Relaxed structures: Pm-3n V3Sb(110) on Pm-3m ScRh3(110)

2 cells of V3Sb(110) on 3 of ScRh3(110), with [1-10] along [1-11]; the film is strained by −2.7% and −2.7% in the plane and +2.2% along its normal. The learned potential PET-MAD placed the film on the substrate, for up to three pairs of terminations. DFT then relaxed up to 6 Å on each side of the interface, with the rest of the substrate held and the rest of the film rigid, and the same atoms of each slab alone.

The interface (45 Rh, 16 Sb, 15 Sc and 48 V atoms), relaxed in r2SCAN+rVV10:
124
Lattice="3.8909 5.5025 0 -7.7817 5.5025 0 0 0 40.32" pbc="T T F"
Sc -3.885 2.753 6.843
Sc 0.005 2.753 6.843
Sc -3.885 8.255 6.843
Rh -7.777 5.499 6.876
Rh -3.886 5.499 6.876
Rh 0.005 5.499 6.876
Rh -5.834 4.136 8.112
Rh -1.943 4.136 8.112
Rh 1.948 4.136 8.112
Rh -5.834 6.864 8.111
Rh -1.943 6.864 8.111
Rh 1.948 6.864 8.111
Sc 0 0.001 9.53
Rh -3.888 2.75 9.463
Rh 0.002 2.75 9.463
Sc -3.891 5.504 9.53
Sc 0 5.504 9.53
Rh -3.888 8.252 9.463
Rh -1.945 1.377 10.866
Rh -1.946 4.119 10.865
Rh 1.945 4.119 10.865
Rh -5.836 6.88 10.866
Rh -1.945 6.88 10.866
Rh -1.946 9.622 10.865
Rh 0 0 12.238
Sc -3.891 2.751 12.238
Sc 0 2.751 12.238
Rh -3.891 5.503 12.238
Rh 0 5.503 12.238
Sc -3.891 8.254 12.238
Rh -1.945 1.376 13.613
Rh -5.836 4.127 13.613
Rh -1.945 4.127 13.613
Rh 1.945 4.127 13.613
Rh -5.836 6.878 13.613
Rh -1.945 6.878 13.613
Rh 0.009 2.744 14.949
Rh -3.899 8.242 14.943
Sc -3.885 5.495 14.992
Sc -0.007 5.489 14.99
Rh -0.004 8.246 14.983
Sc -3.888 10.996 15.025
Rh 1.928 6.871 16.335
Rh -1.929 9.608 16.337
Rh -1.966 4.102 16.358
Rh 1.947 4.146 16.384
Rh -5.827 6.842 16.378
Rh -1.924 6.858 16.364
Sc 0.026 2.754 17.54
Sc -3.889 8.238 17.535
Rh -3.824 5.479 17.775
Rh -0.051 5.498 17.772
Sc -0.023 8.232 17.786
Rh 3.868 5.491 17.853
Rh -5.897 4.187 19.071
Rh 1.959 6.836 19.092
Rh -5.809 6.769 19.224
Rh -1.885 4.073 19.262
Rh 1.967 4.184 19.321
Rh -2.027 6.86 19.351
V -3.828 5.248 20.219
V -0.111 5.467 20.215
V -4.173 8.157 20.346
V 0.218 2.582 20.359
V -3.7 10.836 20.811
V -3.645 2.578 21.067
V 2.062 6.6 21.325
V -1.82 9.225 21.301
V -1.347 3.892 21.912
V -2.398 6.692 21.901
V 1.502 3.917 21.955
V -5.248 6.669 21.951
Sb -3.765 4.604 22.925
Sb 0.019 5.979 22.926
Sb 0.118 1.821 22.966
Sb -3.85 8.758 22.96
V -1.398 8.036 23.842
V -2.335 2.525 23.851
V -6.197 5.275 23.856
V 2.464 5.285 23.865
V 0.079 3.914 24.703
V -1.862 5.274 24.716
V -3.815 6.655 24.696
V -5.753 8.025 24.711
V -4.294 3.908 25.531
V 0.57 6.649 25.532
V -3.322 9.406 25.548
V -0.403 1.151 25.551
Sb -1.863 3.214 26.477
Sb 2.028 4.589 26.476
Sb -5.754 5.965 26.477
Sb -1.863 7.34 26.476
V 0.562 2.516 27.396
V -3.329 5.267 27.396
V -0.396 5.288 27.395
V -4.287 8.04 27.395
V 2.027 6.654 28.245
V 0.082 8.028 28.246
V -1.864 9.405 28.245
V -3.809 10.78 28.246
V -1.381 3.896 29.092
V 1.545 3.909 29.092
V -5.272 6.647 29.092
V -2.345 6.661 29.092
Sb 0.079 1.835 29.988
Sb -3.811 4.586 29.988
Sb 0.084 5.969 29.989
Sb -3.807 8.72 29.989
V -2.365 2.507 30.955
V -6.256 5.258 30.955
V 2.528 5.3 30.956
V -1.363 8.051 30.956
V 0.083 3.901 31.718
V -1.865 5.277 31.72
V -3.808 6.652 31.718
V -5.755 8.028 31.72
V -0.363 1.206 32.599
V -4.254 3.958 32.599
V 0.528 6.6 32.601
V -3.363 9.351 32.601
Sb -1.846 3.233 33.571
Sb 2.012 4.569 33.569
Sb -5.737 5.984 33.571
Sb -1.879 7.32 33.569

The strained slab of Pm-3n V3Sb(110) alone (16 Sb and 48 V atoms), relaxed in r2SCAN+rVV10:
64
Lattice="3.8909 5.5025 0 -7.7817 5.5025 0 0 0 26.88" pbc="T T F"
V 0.489 2.402 6.841
V -3.402 5.153 6.841
V -0.333 5.346 6.84
V -4.224 8.097 6.84
V 2.024 6.626 7.694
V 0.076 8.001 7.695
V -1.867 9.377 7.694
V -3.815 10.752 7.695
V -1.374 3.886 8.178
V 1.531 3.862 8.179
V -5.265 6.638 8.178
V -2.36 6.614 8.179
Sb 0.105 1.851 9.408
Sb -3.786 4.602 9.408
Sb 0.051 5.897 9.408
Sb -3.84 8.649 9.408
V -2.36 2.491 10.283
V -6.251 5.243 10.283
V 2.516 5.257 10.283
V -1.375 8.008 10.283
V 0.078 3.874 11.171
V -1.867 5.25 11.171
V -3.813 6.625 11.171
V -5.758 8.001 11.171
V -0.418 1.11 11.978
V -4.308 3.861 11.978
V 0.574 6.638 11.978
V -3.317 9.389 11.978
Sb -1.867 3.186 12.912
Sb 2.023 4.561 12.912
Sb -5.758 5.938 12.912
Sb -1.868 7.313 12.912
V 0.557 2.488 13.832
V -3.333 5.24 13.832
V -0.401 5.261 13.83
V -4.292 8.012 13.83
V 2.022 6.626 14.681
V 0.077 8 14.681
V -1.869 9.377 14.681
V -3.814 10.752 14.681
V -1.386 3.868 15.528
V 1.541 3.881 15.528
V -5.277 6.619 15.528
V -2.35 6.633 15.528
Sb 0.075 1.807 16.423
Sb -3.816 4.558 16.423
Sb 0.079 5.941 16.424
Sb -3.812 8.692 16.424
V -2.37 2.479 17.391
V -6.261 5.23 17.391
V 2.523 5.272 17.392
V -1.368 8.023 17.392
V 0.079 3.873 18.153
V -1.869 5.249 18.155
V -3.812 6.625 18.153
V -5.76 8 18.155
V -0.367 1.179 19.035
V -4.258 3.93 19.035
V 0.523 6.572 19.037
V -3.368 9.323 19.037
Sb -1.851 3.205 20.007
Sb 2.008 4.541 20.005
Sb -5.742 5.956 20.007
Sb -1.883 7.292 20.005
